Relaxed point defects in Ba2Sr2Zr3O8Se2 (I4/mmm)

Each is one defect in a periodic cell, named by the atoms that it adds and removes. Nearby atoms may have rearranged, and its site needn't be the most stable one. Unless it was free, the lattice is the bulk crystal's, which may come from another functional.

Se in place of one Sr atom (Ba10O40Se11Sr9Zr15, charge -2), relaxed in r2SCAN:
85
Lattice="8.4477 4.2239 0 4.2239 -8.4477 0 2.1119 2.1119 -16.4173" pbc="T T T"
O 10.589 -4.198 -16.386
O 4.243 -2.11 -16.372
O 8.476 -2.09 -16.404
O 10.572 0.025 -16.399
O 12.693 -2.086 -16.336
O 6.35 0.029 -16.324
O 8.48 2.146 -16.337
O 10.597 4.243 -16.346
Ba 8.471 4.246 -14.353
O 6.388 -6.286 -14.326
Ba 8.466 -4.202 -14.328
O 6.368 -2.109 -14.301
O 10.549 -2.091 -14.317
Ba 4.24 0.017 -14.321
Ba 8.463 0.02 -14.332
Ba 12.702 0.011 -14.326
O 6.344 2.146 -14.303
O 10.596 2.11 -14.312
O 4.248 -2.069 -12.252
Zr 10.566 -2.086 -12.264
O 12.683 -2.118 -12.287
O 10.566 0.016 -12.264
O 4.245 2.119 -12.263
Zr 6.338 2.115 -12.255
Zr 10.598 2.119 -12.261
O 10.546 4.236 -12.283
Zr 6.364 -6.305 -12.243
O 6.346 -4.202 -12.249
O 10.599 -4.21 -12.24
Zr 6.353 -2.103 -12.242
O 8.464 -2.094 -12.234
O 6.39 0.014 -12.246
O 8.467 2.14 -12.242
Sr 8.463 4.237 -10.475
Sr 8.456 0.016 -10.183
Sr 4.255 -4.221 -10.022
Sr 8.458 -4.233 -10.04
Sr 4.222 0.004 -10.047
Se 6.325 -6.358 -9.567
Se 6.361 -2.097 -9.497
Se 10.577 -2.093 -9.547
Se 6.331 2.091 -9.523
Se 10.565 2.119 -9.546
Se 8.013 3.782 -7.562
Se 8.342 -4.319 -6.87
Se 8.466 -0.089 -6.909
Se 4.112 -4.133 -6.835
Se 4.248 -0.052 -6.847
Se 5.201 -7.4 -6.424
Sr 10.617 -2.274 -6.399
Sr 10.416 2.217 -6.373
Sr 6.317 -2.161 -6.209
Sr 6.23 2.009 -6.033
O 10.612 -4.168 -4.306
O 8.466 2.167 -4.31
Zr 4.236 -4.233 -4.178
Zr 8.418 -4.25 -4.228
Zr 4.185 -0.008 -4.166
O 6.379 0.032 -4.163
Zr 8.482 -0.007 -4.203
O 4.298 -2.087 -4.088
O 8.471 -2.097 -4.127
O 10.568 0.057 -4.058
Zr 8.477 4.279 -4.148
O 6.358 -4.127 -4.031
O 4.371 2.123 -4.039
O 4.174 -6.262 -3.801
O 2.17 -0.067 -3.816
Ba 6.362 -6.301 -2.132
O 8.549 -4.202 -2.085
Ba 2.143 -2.126 -2.112
Ba 6.343 -2.084 -2.145
Ba 10.553 -2.101 -2.128
O 8.444 0.08 -2.084
Ba 6.35 2.113 -2.121
O 8.379 4.175 -2.064
O 4.234 -4.087 -2.04
O 4.371 0.004 -2.043
Zr 4.246 -8.428 -0.007
O 4.256 -6.313 -0.004
Zr 4.245 -4.2 -0.015
Zr 8.471 -4.201 -0.023
O 2.138 0.034 -0.014
Zr 4.248 0.018 -0.011
Zr 8.468 0.02 -0.006

Se in place of one Sr atom (Ba10O40Se11Sr9Zr15, charge -4), relaxed in r2SCAN:
85
Lattice="8.4477 4.2239 0 4.2239 -8.4477 0 2.1119 2.1119 -16.4173" pbc="T T T"
O 10.536 -0.003 -16.386
O 8.447 2.138 -16.395
O 12.673 2.088 -16.379
O 10.586 4.224 -16.387
O 6.352 -4.225 -16.335
O 10.544 -4.223 -16.334
O 8.447 -2.128 -16.339
O 4.228 2.131 -16.333
Ba 4.223 0.009 -14.361
Ba 8.446 -0.005 -14.366
Ba 12.681 -0.008 -14.359
Ba 8.448 4.226 -14.361
O 6.29 -6.354 -14.341
Ba 8.442 -4.226 -14.331
O 6.326 -2.064 -14.333
O 10.599 -2.096 -14.333
O 6.363 2.066 -14.335
O 10.552 2.104 -14.334
Zr 6.333 -6.341 -12.26
O 6.341 -4.22 -12.313
O 10.558 -4.226 -12.299
O 4.222 -2.12 -12.279
Zr 6.33 -2.114 -12.276
O 8.449 -2.095 -12.289
Zr 10.567 -2.112 -12.275
O 12.669 -2.105 -12.264
O 10.538 0 -12.269
O 4.226 2.107 -12.321
Zr 6.334 2.111 -12.277
O 8.449 2.1 -12.265
Zr 10.561 2.114 -12.271
O 10.559 4.217 -12.294
O 6.348 -0.001 -12.242
Sr 8.447 0.004 -10.205
Sr 4.226 -4.235 -10.06
Sr 4.221 -0.004 -10.056
Sr 8.453 4.232 -10.053
Sr 8.449 -4.231 -10.033
Se 6.345 -6.335 -9.568
Se 10.549 -2.106 -9.552
Se 6.336 2.105 -9.552
Se 6.348 -2.114 -9.55
Se 10.555 2.106 -9.549
Se 4.202 -4.201 -6.964
Se 8.473 -4.205 -6.961
Se 4.258 -0.041 -6.967
Se 8.445 -0.007 -6.995
Se 8.419 4.191 -6.966
Sr 10.543 -2.125 -6.152
Sr 6.356 2.117 -6.155
Sr 10.566 2.087 -6.161
Sr 6.333 -2.099 -6.148
Se 6.339 -6.354 -4.985
Zr 8.375 -4.392 -4.3
Zr 4.389 -4.306 -4.308
Zr 8.449 -0.002 -4.257
Zr 4.058 0.082 -4.31
Zr 8.537 4.389 -4.304
O 10.556 -4.222 -4.196
O 6.394 -3.644 -4.154
O 4.226 -2.121 -4.18
O 8.625 -2.098 -4.221
O 12.084 -2.057 -4.159
O 2.057 -0.604 -4.169
O 6.354 -0.184 -4.218
O 10.542 0.177 -4.22
O 4.818 2.051 -4.159
O 8.265 2.09 -4.224
Ba 2.16 -2.205 -2.255
Ba 10.473 -2.158 -2.25
Ba 6.291 -2.023 -2.253
Ba 6.431 2.157 -2.25
O 4.304 -4.304 -2.107
O 8.378 -4.312 -2.109
O 8.452 -0.004 -2.095
O 4.136 0.075 -2.112
O 8.526 4.305 -2.112
Ba 6.335 -6.333 -1.869
Zr 4.213 -4.223 -0.061
Zr 8.448 -4.214 -0.06
Zr 4.235 0.002 -0.065
Zr 8.449 -0.001 -0.051
Zr 8.45 4.213 -0.055
O 10.56 -4.225 -0.026
O 4.224 -2.111 -0.029

Se in place of one Sr atom (Ba10O40Se11Sr9Zr15, charge +1, atomic moments summing to 0.7 μB), loosely relaxed in r2SCAN:
85
Lattice="8.4477 4.2239 0 4.2239 -8.4477 0 2.1119 2.1119 -16.4173" pbc="T T T"
Zr 6.333 -2.113 -16.407
Zr 10.561 -2.112 -16.405
O 10.538 0 -16.388
Zr 6.332 2.099 -16.408
O 8.446 2.128 -16.39
Zr 10.552 2.109 -16.399
O 12.664 2.089 -16.389
O 10.574 4.217 -16.393
O 12.668 -2.116 -16.342
O 6.331 -0.006 -16.337
O 6.365 -6.322 -14.317
Ba 8.45 -4.221 -14.317
O 6.344 -2.148 -14.301
O 10.527 -2.131 -14.301
Ba 4.226 -0.011 -14.31
Ba 8.443 -0.004 -14.296
Ba 12.658 0.001 -14.311
O 6.317 2.135 -14.302
O 10.557 2.106 -14.297
Ba 8.436 4.21 -14.31
Zr 6.332 -6.339 -12.283
O 6.325 -4.232 -12.194
O 10.554 -4.227 -12.214
O 4.22 -2.113 -12.225
Zr 6.333 -2.115 -12.217
O 8.441 -2.13 -12.203
Zr 10.55 -2.116 -12.217
O 12.669 -2.123 -12.222
O 6.319 -0.004 -12.227
O 10.571 -0.006 -12.214
O 4.218 2.111 -12.196
Zr 6.332 2.108 -12.218
O 8.443 2.116 -12.215
Zr 10.554 2.105 -12.217
O 10.555 4.223 -12.21
Sr 4.202 -4.228 -10.205
Sr 8.443 -4.209 -10.204
Sr 4.239 -0.002 -10.208
Sr 8.44 4.198 -10.206
Sr 8.445 -0.008 -10.101
Se 6.331 -6.348 -9.527
Se 6.293 -2.126 -9.459
Se 10.562 -2.147 -9.46
Se 6.323 2.135 -9.464
Se 10.594 2.113 -9.46
Se 4.408 -4.457 -6.921
Se 8.21 -4.423 -6.919
Se 8.452 -0.006 -6.946
Se 4.031 0.23 -6.917
Se 8.678 4.409 -6.915
Se 6.336 -6.337 -6.726
Sr 10.505 -2.156 -6.192
Sr 6.288 -2.062 -6.199
Sr 6.385 2.146 -6.189
Sr 10.601 2.053 -6.199
O 10.556 -4.228 -4.393
O 4.222 -2.117 -4.396
O 8.501 -2.127 -4.268
O 6.321 -0.063 -4.264
O 10.567 0.052 -4.261
O 8.388 2.115 -4.268
Zr 8.443 -0.005 -4.2
Zr 8.467 4.254 -4.152
Zr 4.255 -4.25 -4.149
Zr 8.422 -4.264 -4.146
Zr 4.184 0.015 -4.149
O 4.122 -6.332 -4.003
O 6.343 -4.123 -4.005
O 2.097 -0.108 -4.002
O 4.321 2.096 -4.005
Ba 6.335 -6.337 -2.098
O 8.551 -4.172 -2.092
O 4.167 -4.118 -2.093
Ba 2.107 -2.133 -2.093
Ba 6.336 -2.106 -2.083
Ba 10.541 -2.111 -2.092
O 4.278 -0.116 -2.094
O 8.443 -0.007 -2.119
Ba 6.34 2.101 -2.092
O 8.332 4.156 -2.096
O 4.225 -6.34 -0.047
O 6.335 -4.239 -0.033
O 2.106 0.002 -0.044
O 4.215 2.106 -0.033
Zr 8.438 4.218 -0.007

Se in place of one Sr atom (Ba10O40Se11Sr9Zr15, charge -1, atomic moments summing to 0.6 μB), relaxed in r2SCAN:
85
Lattice="8.4477 4.2239 0 4.2239 -8.4477 0 2.1119 2.1119 -16.4173" pbc="T T T"
O 10.577 -4.207 -16.408
O 4.235 -2.119 -16.379
O 12.687 -2.092 -16.354
O 10.556 0.017 -16.409
Zr 10.571 2.123 -16.412
O 10.591 4.236 -16.367
O 6.349 0.02 -16.338
O 8.473 2.141 -16.35
O 6.394 -6.288 -14.34
Ba 8.461 -4.207 -14.321
O 6.36 -2.109 -14.306
O 10.539 -2.091 -14.317
Ba 4.235 0.013 -14.314
Ba 8.456 0.016 -14.321
Ba 12.693 0.009 -14.32
O 6.336 2.142 -14.304
O 10.59 2.099 -14.31
Ba 8.464 4.241 -14.345
O 6.336 -4.201 -12.253
Zr 10.561 -2.092 -12.25
O 12.679 -2.12 -12.288
O 10.543 4.234 -12.282
Zr 6.358 -6.307 -12.244
O 10.596 -4.21 -12.235
O 4.241 -2.073 -12.234
Zr 6.349 -2.102 -12.236
O 8.458 -2.094 -12.227
O 6.372 0.016 -12.225
O 10.576 0.013 -12.235
O 4.245 2.112 -12.246
Zr 6.338 2.119 -12.243
O 8.463 2.137 -12.235
Zr 10.588 2.119 -12.247
Sr 8.465 4.241 -10.432
Sr 8.465 0.017 -10.162
Sr 4.234 -4.221 -10.093
Sr 4.225 0.028 -10.102
Sr 8.453 -4.229 -10.049
Se 6.324 -6.341 -9.58
Se 6.347 -2.093 -9.489
Se 10.579 -2.116 -9.515
Se 6.362 2.131 -9.484
Se 10.561 2.136 -9.513
Se 8.219 3.983 -7.349
Se 4.193 -4.268 -6.865
Se 8.367 -4.309 -6.879
Se 4.163 -0.021 -6.87
Se 8.417 -0.028 -6.93
Se 5.489 -7.202 -6.408
Sr 10.497 -2.174 -6.282
Sr 6.302 -2.15 -6.232
Sr 10.527 2.059 -6.239
Sr 6.236 2.039 -6.074
O 10.609 -4.181 -4.306
O 8.457 2.157 -4.295
Zr 8.419 -4.257 -4.219
Zr 4.247 -4.244 -4.166
O 4.275 -2.106 -4.18
O 8.494 -2.096 -4.176
Zr 4.187 -0.009 -4.151
O 6.358 0.01 -4.203
Zr 8.456 0.002 -4.193
O 10.562 0.074 -4.17
Zr 8.491 4.283 -4.169
O 4.359 2.11 -4.054
O 6.355 -4.14 -4.031
O 4.121 -6.286 -3.854
O 2.157 -0.111 -3.839
Ba 6.354 -6.315 -2.112
O 8.539 -4.198 -2.092
O 4.207 -4.097 -2.062
Ba 2.125 -2.136 -2.096
Ba 6.34 -2.1 -2.128
Ba 10.541 -2.116 -2.115
O 4.364 -0.027 -2.06
O 8.445 0.057 -2.098
Ba 6.346 2.125 -2.114
O 8.377 4.17 -2.101
Zr 4.239 -8.435 -0.014
O 4.251 -6.32 -0.032
Zr 4.235 -4.208 -0.008
O 6.352 -4.214 -0.01
Zr 8.461 -4.209 -0.016
O 2.133 0.024 -0.042
Zr 4.243 0.009 -0.004

Se in place of one Sr atom (Ba10O40Se11Sr9Zr15, charge -3, atomic moments summing to 0.7 μB), loosely relaxed in r2SCAN:
85
Lattice="8.4477 4.2239 0 4.2239 -8.4477 0 2.1119 2.1119 -16.4173" pbc="T T T"
O 6.362 -4.21 -16.399
O 12.684 -2.092 -16.4
O 6.331 0.017 -16.4
O 10.534 0.016 -16.356
O 4.229 2.143 -16.366
O 12.664 2.086 -16.359
O 10.584 4.233 -16.4
Ba 4.226 0.021 -14.352
Ba 8.437 0.017 -14.364
Ba 8.452 4.239 -14.362
O 6.337 -6.33 -14.344
Ba 8.453 -4.22 -14.349
O 6.36 -2.084 -14.327
O 10.566 -2.117 -14.327
Ba 12.682 0.004 -14.349
O 6.359 2.129 -14.342
O 10.532 2.131 -14.327
Zr 6.341 -6.323 -12.255
O 6.338 -4.212 -12.305
O 10.571 -4.215 -12.256
O 4.23 -2.091 -12.285
Zr 6.342 -2.109 -12.262
O 8.456 -2.083 -12.268
Zr 10.564 -2.102 -12.262
O 12.673 -2.111 -12.28
O 6.353 0.01 -12.258
O 10.558 0.01 -12.271
O 4.234 2.114 -12.293
Zr 6.339 2.123 -12.28
Zr 10.569 2.123 -12.265
O 10.548 4.23 -12.28
O 8.454 2.115 -12.249
Sr 8.451 0.002 -10.186
Sr 8.459 4.247 -10.166
Sr 4.241 -4.24 -10.055
Sr 8.458 -4.236 -10.058
Sr 4.233 0.011 -10.092
Se 6.354 -6.342 -9.559
Se 6.355 -2.126 -9.549
Se 10.558 -2.103 -9.528
Se 6.35 2.115 -9.543
Se 10.567 2.116 -9.534
Se 4.389 -0.161 -7.007
Se 8.469 -0.017 -6.959
Se 8.398 4.162 -6.981
Se 4.202 -4.222 -6.927
Se 8.477 -4.239 -6.905
Sr 6.367 -2.174 -6.155
Sr 10.583 -2.116 -6.166
Sr 6.32 2.08 -6.163
Sr 10.567 2.094 -6.221
Se 6.292 -6.775 -5.581
Zr 4.253 -4.225 -4.263
Zr 4.028 0.076 -4.341
Zr 8.575 4.345 -4.266
Zr 8.479 -4.252 -4.24
O 10.573 -4.176 -4.225
O 4.335 -2.14 -4.225
O 8.49 -2.097 -4.191
O 6.313 -0.059 -4.212
Zr 8.404 0.052 -4.235
O 10.527 0.158 -4.198
O 8.234 2.114 -4.24
O 2.083 -0.67 -4.066
O 6.36 -4.124 -3.994
O 12.296 -2.049 -3.998
O 4.484 2.138 -4.007
Ba 10.508 -2.112 -2.164
Ba 6.282 -2.045 -2.249
Ba 6.377 2.148 -2.207
Ba 6.347 -6.238 -2.129
O 4.195 -4.189 -2.082
O 8.497 -4.184 -2.085
Ba 2.131 -2.189 -2.109
O 4.147 0.015 -2.138
O 8.449 0.006 -2.1
O 8.508 4.261 -2.125
Zr 4.239 -8.435 -0.058
Zr 4.216 0.022 -0.088
O 8.43 -6.316 -0.005
Zr 4.221 -4.213 -0.036
O 6.338 -4.232 -0.007
Zr 8.453 -4.197 -0.042
O 6.328 0.034 -0.009
Zr 8.434 0.005 -0.027

Se in place of one Zr atom (Ba10O40Se11Sr10Zr14, charge -2), loosely relaxed in r2SCAN:
85
Lattice="8.4477 4.2239 0 4.2239 -8.4477 0 2.1119 2.1119 -16.4173" pbc="T T T"
Zr 10.547 -2.101 -16.407
Zr 10.563 2.131 -16.391
O 10.551 4.259 -16.374
O 6.267 -5.867 -14.548
O 6.337 -2.104 -14.351
O 6.411 2.094 -14.36
Ba 8.354 4.151 -14.386
O 10.587 -2.082 -14.338
Ba 4.238 0.021 -14.342
Ba 8.446 -0.016 -14.297
Ba 12.724 -0.025 -14.25
O 10.547 2.197 -14.284
Ba 8.316 -4.316 -14.174
Se 1.886 1.438 -12.467
O 10.415 -4.271 -12.328
O 12.686 -2.487 -12.338
O 8.501 -2.08 -12.272
O 4.211 -1.916 -12.307
O 4.363 1.816 -12.344
O 8.518 2.091 -12.266
Zr 10.524 -2.216 -12.244
Zr 6.291 -2.075 -12.224
O 6.594 0.021 -12.235
O 10.738 -0.046 -12.246
Zr 10.565 2.021 -12.183
Zr 6.326 2.06 -12.223
O 6.315 -4.011 -12.092
O 10.471 4.09 -11.534
Sr 8.244 -4.352 -10.286
Sr 4.396 -4.38 -10.223
Sr 8.415 -0.043 -10.168
Sr 4.101 0.073 -10.097
Sr 8.556 4.184 -9.96
Se 10.544 -2.189 -9.559
Se 6.29 -2.055 -9.473
Se 6.327 2.135 -9.51
Se 10.634 1.885 -9.443
Se 6.321 -6.335 -9.164
Se 4.216 -4.211 -6.892
Se 8.459 -4.197 -6.901
Se 4.229 0 -6.886
Se 8.423 0.004 -6.905
Se 8.436 4.218 -6.879
Sr 6.331 -2.121 -6.276
Sr 10.56 -2.095 -6.282
Sr 6.319 2.13 -6.262
Sr 10.556 2.11 -6.252
Sr 6.335 -6.312 -6.192
O 4.216 -6.312 -4.153
Zr 4.218 -4.199 -4.182
O 6.331 -4.209 -4.194
Zr 8.446 -4.196 -4.182
O 10.549 -4.196 -4.166
O 4.219 -2.083 -4.209
O 8.433 -2.084 -4.166
O 2.111 0.03 -4.187
Zr 4.222 0.013 -4.179
O 6.336 0.031 -4.17
Zr 8.443 0.022 -4.172
O 10.55 0.024 -4.192
O 4.232 2.136 -4.19
O 8.443 2.123 -4.207
Zr 8.439 4.24 -4.178
O 8.452 4.189 -2.156
Ba 6.338 -6.315 -2.093
O 8.411 -4.193 -2.113
O 4.217 -4.1 -2.131
Ba 2.108 -2.089 -2.099
Ba 6.329 -2.091 -2.092
Ba 10.547 -2.089 -2.101
O 4.222 0.013 -2.116
O 8.462 0.053 -2.095
Ba 6.327 2.131 -2.1
O 4.219 -6.264 -0.277
O 10.53 -4.205 -0.108
O 6.343 0.015 -0.06
O 8.448 -6.318 -0.039
Zr 4.225 -4.222 -0.015
O 6.33 -4.184 -0.032
Zr 12.649 -4.183 -0.027
O 4.213 -2.088 -0.032
O 8.44 -2.079 0
O 2.115 0.017 -0.047
Zr 4.207 0.007 -0.001
O 10.551 0.021 -0.02

Se in place of one Zr atom (Ba10O40Se11Sr10Zr14, charge -4), loosely relaxed in r2SCAN:
85
Lattice="8.4477 4.2239 0 4.2239 -8.4477 0 2.1119 2.1119 -16.4173" pbc="T T T"
Zr 10.54 -2.115 -16.398
O 6.679 -3.95 -16.327
O 10.85 3.95 -16.313
O 12.217 -2.113 -15.212
Ba 8.352 -4.385 -14.421
Ba 12.919 0.115 -14.358
Ba 4.153 0.175 -14.445
O 6.411 -1.987 -14.264
Ba 8.435 0.014 -14.33
O 10.638 1.952 -14.284
O 6.387 2.139 -14.292
Ba 8.691 4.111 -14.347
O 9.993 -2.153 -14.238
O 6.486 -6.368 -14.069
Zr 10.535 -2.141 -12.309
Zr 6.33 -6.341 -12.182
O 6.347 -4.196 -12.157
O 10.594 -4.232 -12.168
O 4.254 -2.122 -12.163
Zr 6.378 -2.076 -12.21
O 12.647 -2.129 -12.163
O 10.573 -0.034 -12.168
Zr 6.357 2.128 -12.224
O 8.487 2.1 -12.21
Zr 10.615 2.065 -12.224
O 10.578 4.172 -12.161
O 6.389 0.023 -12.149
O 4.28 2.096 -12.089
O 8.425 -2.097 -11.971
Sr 4.225 -4.256 -10.198
Sr 8.45 -4.202 -10.184
Sr 4.227 0.023 -10.205
Sr 8.475 -0.049 -10.189
Sr 8.466 4.234 -10.219
Se 10.58 -2.133 -9.475
Se 6.383 2.111 -9.47
Se 10.572 2.094 -9.487
Se 6.354 -6.337 -9.399
Se 6.288 -2.099 -9.444
Se 4.215 -4.215 -6.966
Se 8.429 -4.226 -6.958
Se 4.209 0.011 -6.959
Se 8.437 -0.013 -6.967
Se 8.468 4.215 -6.997
Sr 6.317 -2.113 -6.251
Sr 10.561 -2.125 -6.294
Sr 6.323 2.123 -6.274
Sr 10.553 2.104 -6.252
Sr 6.315 -6.315 -6.235
O 4.216 -6.308 -4.288
O 6.326 -4.198 -4.302
O 10.534 -4.223 -4.313
O 4.254 -2.1 -4.288
O 6.351 -0.031 -4.293
O 10.561 0.029 -4.3
O 4.26 2.097 -4.282
O 8.42 2.101 -4.301
Zr 4.222 -4.19 -4.213
Zr 8.425 -4.243 -4.174
O 8.468 -2.114 -4.222
O 2.12 -0.008 -4.229
Zr 4.204 -0.01 -4.21
Zr 8.454 0.007 -4.237
Zr 8.416 4.238 -4.232
O 8.394 4.225 -2.288
O 8.385 -4.279 -2.172
O 4.241 -4.184 -2.176
Ba 10.573 -1.997 -2.216
O 4.342 0.001 -2.169
O 8.466 0.005 -2.176
Ba 6.334 2.017 -2.233
Ba 6.369 -2.115 -2.104
Ba 6.19 -6.458 -1.933
Ba 1.942 -1.925 -1.908
Se 11.291 -4.222 -0.261
O 2.215 -4.347 -0.062
O 6.39 -4.005 -0.137
O 8.609 -2.183 -0.14
O 2.335 0.025 -0.067
O 4.319 2.134 -0.073
Zr 4.273 -4.164 -0.027
O 4.283 -2.04 -0.015
O 6.443 -0.058 0
Zr 8.523 -0.07 -0.012
Zr 4.281 0.037 -0.012

Se in place of one Zr atom (Ba10O40Se11Sr10Zr14, charge -1, atomic moments summing to 0.7 μB), loosely relaxed in r2SCAN:
85
Lattice="8.4477 4.2239 0 4.2239 -8.4477 0 2.1119 2.1119 -16.4173" pbc="T T T"
Zr 6.325 -2.116 -16.409
O 8.444 -2.105 -16.392
Zr 10.547 -2.126 -16.412
O 6.336 0.004 -16.415
O 10.553 -0.002 -16.408
Zr 10.571 2.099 -16.415
O 6.303 -6.293 -14.559
O 6.323 -2.133 -14.319
O 10.669 -2.092 -14.313
Ba 12.768 -0.091 -14.283
Ba 8.425 -0.01 -14.326
Ba 4.147 0.095 -14.271
O 6.338 2.108 -14.325
O 10.56 2.187 -14.312
Ba 8.461 4.225 -14.336
Ba 8.291 -4.38 -14.205
O 10.585 -4.218 -12.282
O 8.474 -2.139 -12.289
O 4.202 -1.889 -12.255
O 10.665 -0.001 -12.264
Zr 10.49 -2.17 -12.241
Zr 6.285 -2.09 -12.223
O 6.492 0.021 -12.229
Zr 10.568 2.041 -12.233
Zr 6.348 2.096 -12.22
O 8.509 2.111 -12.227
O 6.206 -4.087 -12.115
O 12.724 -2.229 -12.133
O 4.352 2.02 -12.143
O 10.412 4.289 -12.146
Se 6.1 -6.564 -12.027
Sr 8.319 -4.324 -10.198
Sr 4.203 0.082 -10.16
Sr 4.304 -4.289 -10.111
Sr 8.419 0.015 -10.128
Sr 8.468 4.215 -10.084
Se 6.326 -2.058 -9.489
Se 10.502 -2.141 -9.532
Se 6.363 2.149 -9.476
Se 10.613 2.075 -9.516
Se 6.319 -6.365 -9.173
Se 4.216 -4.224 -6.906
Se 8.443 -4.222 -6.916
Se 4.227 -0.007 -6.912
Se 8.448 0.001 -6.923
Se 8.437 4.212 -6.938
Sr 6.334 -2.115 -6.275
Sr 10.554 -2.111 -6.283
Sr 6.321 2.103 -6.272
Sr 10.567 2.115 -6.274
Sr 6.337 -6.335 -6.128
O 4.222 -6.328 -4.214
Zr 4.218 -4.219 -4.184
O 6.329 -4.233 -4.207
Zr 8.445 -4.22 -4.188
O 10.55 -4.227 -4.199
O 4.222 -2.108 -4.196
O 8.443 -2.113 -4.201
O 2.12 0.006 -4.221
Zr 4.23 -0.007 -4.193
O 6.341 0.003 -4.198
Zr 8.447 -0.004 -4.189
O 10.556 0 -4.18
O 4.218 2.113 -4.185
O 8.448 2.103 -4.212
Zr 8.442 4.217 -4.223
O 8.465 4.229 -2.204
Ba 6.326 -6.338 -2.099
O 4.233 -4.182 -2.114
O 8.397 -4.216 -2.113
Ba 2.114 -2.113 -2.113
Ba 6.334 -2.116 -2.102
Ba 10.557 -2.121 -2.113
O 4.252 -0.004 -2.116
O 8.444 -0.032 -2.115
Ba 6.329 2.1 -2.121
O 4.216 -6.314 -0.111
O 10.531 -4.233 -0.13
O 2.128 -0.003 -0.082
O 8.445 2.089 -0.099
Zr 8.431 4.205 -0.078
Zr 4.217 0 0.001
O 6.34 -0.005 -0.002
O 10.557 -0.005 -0.018
O 4.225 2.111 -0.008

Se in place of one Zr atom (Ba10O40Se11Sr10Zr14, charge -3, atomic moments summing to 0.8 μB), loosely relaxed in r2SCAN:
85
Lattice="8.4477 4.2239 0 4.2239 -8.4477 0 2.1119 2.1119 -16.4173" pbc="T T T"
Zr 10.565 -2.127 -16.398
O 6.38 0.056 -16.415
O 8.525 1.924 -16.409
O 12.43 -2.121 -15.421
Ba 8.276 -4.356 -14.466
Ba 4.057 0.195 -14.495
O 10.166 -2.153 -14.265
O 6.407 -2.065 -14.281
Ba 8.427 -0.018 -14.299
Ba 12.798 0.11 -14.277
O 10.605 2.052 -14.295
O 6.376 2.158 -14.293
Ba 8.557 4.117 -14.254
O 6.508 -6.345 -14.077
Zr 10.523 -2.139 -12.28
Zr 6.316 -6.328 -12.181
O 10.613 -4.231 -12.164
O 4.234 -2.114 -12.163
Zr 6.345 -2.078 -12.211
O 12.64 -2.115 -12.188
O 6.368 0.017 -12.181
O 10.579 -0.018 -12.207
Zr 6.32 2.121 -12.224
O 8.47 2.069 -12.194
Zr 10.584 2.09 -12.212
O 6.326 -4.194 -12.142
O 4.262 2.104 -12.068
O 10.539 4.19 -12.138
O 8.421 -2.086 -12.028
Sr 4.22 -4.234 -10.178
Sr 8.441 -4.211 -10.172
Sr 4.22 0.022 -10.192
Sr 8.449 -0.031 -10.19
Sr 8.445 4.223 -10.187
Se 10.568 -2.119 -9.473
Se 6.366 2.11 -9.469
Se 10.558 2.093 -9.468
Se 6.329 -6.34 -9.406
Se 6.305 -2.109 -9.444
Se 4.225 -4.212 -6.953
Se 4.228 0.007 -6.961
Se 8.47 0.001 -6.967
Se 8.463 4.223 -6.98
Se 8.45 -4.223 -6.93
Sr 6.341 -2.108 -6.256
Sr 10.567 -2.117 -6.296
Sr 6.338 2.109 -6.287
Sr 10.57 2.121 -6.253
Sr 6.335 -6.331 -6.237
O 4.239 -6.313 -4.261
O 4.274 -2.104 -4.288
O 2.147 -0.01 -4.288
O 6.365 -0.027 -4.284
O 10.576 0.005 -4.274
O 4.283 2.1 -4.251
O 8.449 2.095 -4.263
Zr 4.238 -4.194 -4.203
O 6.35 -4.216 -4.239
Zr 8.447 -4.245 -4.163
O 10.569 -4.225 -4.238
O 8.486 -2.125 -4.235
Zr 4.216 -0.013 -4.215
Zr 8.464 -0.003 -4.24
Zr 8.441 4.233 -4.24
O 8.573 4.232 -2.278
O 4.227 -4.142 -2.155
Ba 10.571 -1.986 -2.221
O 8.464 -0.068 -2.17
O 4.334 -0.012 -2.161
Ba 6.348 1.988 -2.234
O 8.452 -4.234 -2.126
Ba 6.353 -2.136 -2.107
Ba 6.194 -6.443 -1.96
Ba 1.973 -1.948 -1.949
Se 11.618 -4.226 -0.352
O 6.382 -4.138 -0.079
O 8.656 -2.183 -0.084
O 2.32 0.044 -0.051
O 8.439 1.903 -0.053
O 4.422 2.131 -0.084
O 4.322 -6.107 -0.022
O 2.145 -4.164 -0.014
Zr 4.222 -4.154 -0.013
Zr 8.47 -0.063 -0.009
Zr 4.277 0.027 -0.006
